Relaxed surfaces of LuAs2CuZn (P3m1)

Miller indices refer to the conventional cell with roughly a = 4.0 Å, c = 6.6 Å. A slab's termination, or an adsorbate's site, needn't be the most stable one. Unless it was free, the lattice is the bulk crystal's, which may come from another functional.

A (01-11) slab (10 As, 5 Cu, 5 Lu and 5 Zn atoms), relaxed in r2SCAN with the first 9 atoms held:
25
Lattice="4.0488 0 0 -2.0244 7.5069 0 0 0 29.4703" pbc="T T F"
As 0 3.727 11.932
Zn 2.024 5.062 12.549
Cu 0 0.152 13.821
As 2.024 1.378 14.495
Lu 0 3.277 14.814
As 2.024 5.365 15.033
Zn 0 6.7 15.649
Cu 2.024 1.79 16.921
As 0 3.015 17.596
As 0 5.681 8.152
Cu 2.024 4.446 8.305
Lu 2.024 7.498 8.73
As 2.024 2.047 8.757
Zn 0 3.403 9.395
Cu 0 6.004 10.632
As 2.024 7.235 11.435
Lu 2.024 1.671 11.642
Lu 2.024 4.925 17.88
As 0 7.035 18.099
Zn 0 0.866 18.821
Cu 0 3.702 19.925
As 2.024 4.753 20.85
Lu 0 6.651 20.772
Zn 2.024 2.392 21.179
As 0 1.064 21.361

A (11-20) slab (12 As, 6 Cu, 6 Lu and 6 Zn atoms), relaxed in r2SCAN:
30
Lattice="6.6377 0 0 0 7.0128 0 0 0 25.3621" pbc="T T F"
As 5.129 2.263 7.411
As 1.747 4.75 7.472
Zn 2.763 2.54 7.92
Lu 0.038 6.99 7.894
Cu 4.225 4.49 7.959
Lu 0.003 3.496 9.471
Zn 2.568 5.79 9.548
Cu 4.413 1.212 9.559
As 1.751 1.156 9.67
As 5.084 5.857 9.702
As 5.104 2.345 11.625
As 1.73 4.675 11.648
Zn 2.64 2.353 11.724
Cu 4.313 4.675 11.718
Lu 6.632 0.005 11.764
Cu 4.313 1.169 13.644
Lu 6.632 3.511 13.598
Zn 2.64 5.86 13.638
As 1.73 1.169 13.714
As 5.104 5.852 13.738
As 5.084 2.35 15.66
As 1.751 4.662 15.692
Zn 2.568 2.283 15.814
Cu 4.413 4.718 15.803
Lu 0.003 7.002 15.891
Cu 4.225 0.983 17.403
Zn 2.763 6.047 17.442
Lu 0.038 3.483 17.468
As 1.747 1.243 17.89
As 5.129 5.769 17.951

A (0001) slab (4 As, 2 Cu, 2 Lu and 2 Zn atoms), relaxed in r2SCAN with the first 4 atoms held:
10
Lattice="4.0488 0 0 -2.0244 3.5064 0 0 0 26.8128" pbc="T T F"
As 0 2.338 11.663
Zn 2.024 1.169 12.555
Cu 0 2.338 14.258
As 2.024 1.169 15.026
Cu 0 2.338 8.038
As 2.024 1.169 8.255
Lu 0 0 9.854
Lu 0 0 16.498
As 0 2.338 18.468
Zn 2.024 1.169 18.8

A (01-12) slab (12 As, 6 Cu, 6 Lu and 6 Zn atoms), relaxed in r2SCAN with the first 10 atoms held:
30
Lattice="4.0488 0 0 0 9.656 0 0 0 28.0634" pbc="T T F"
As 2.024 7.142 12.441
Zn 0 8.604 12.597
Lu 0 5.094 12.904
Cu 0 1.816 12.967
As 2.024 3.193 13.212
As 0 0.033 14.851
Zn 2.024 1.495 15.007
Lu 2.024 7.64 15.315
Cu 2.024 4.363 15.377
As 0 5.74 15.623
As 2.024 2.027 7.507
Zn 0 3.204 8.033
Lu 0 0.042 8.182
As 2.024 7.789 8.161
Cu 0 6.684 8.67
As 0 4.636 10.021
Zn 2.024 6.154 10.133
Lu 2.024 2.552 10.472
Cu 2.024 8.869 10.45
As 0 0.638 10.828
As 2.024 2.618 17.219
Zn 0 4.106 17.516
Cu 0 6.943 17.729
Lu 0 0.565 17.756
As 2.024 8.292 18.074
Zn 2.024 6.271 19.367
Cu 2.024 0.133 19.928
As 0 5.071 19.871
Lu 2.024 2.982 19.962
As 0 1.195 20.535
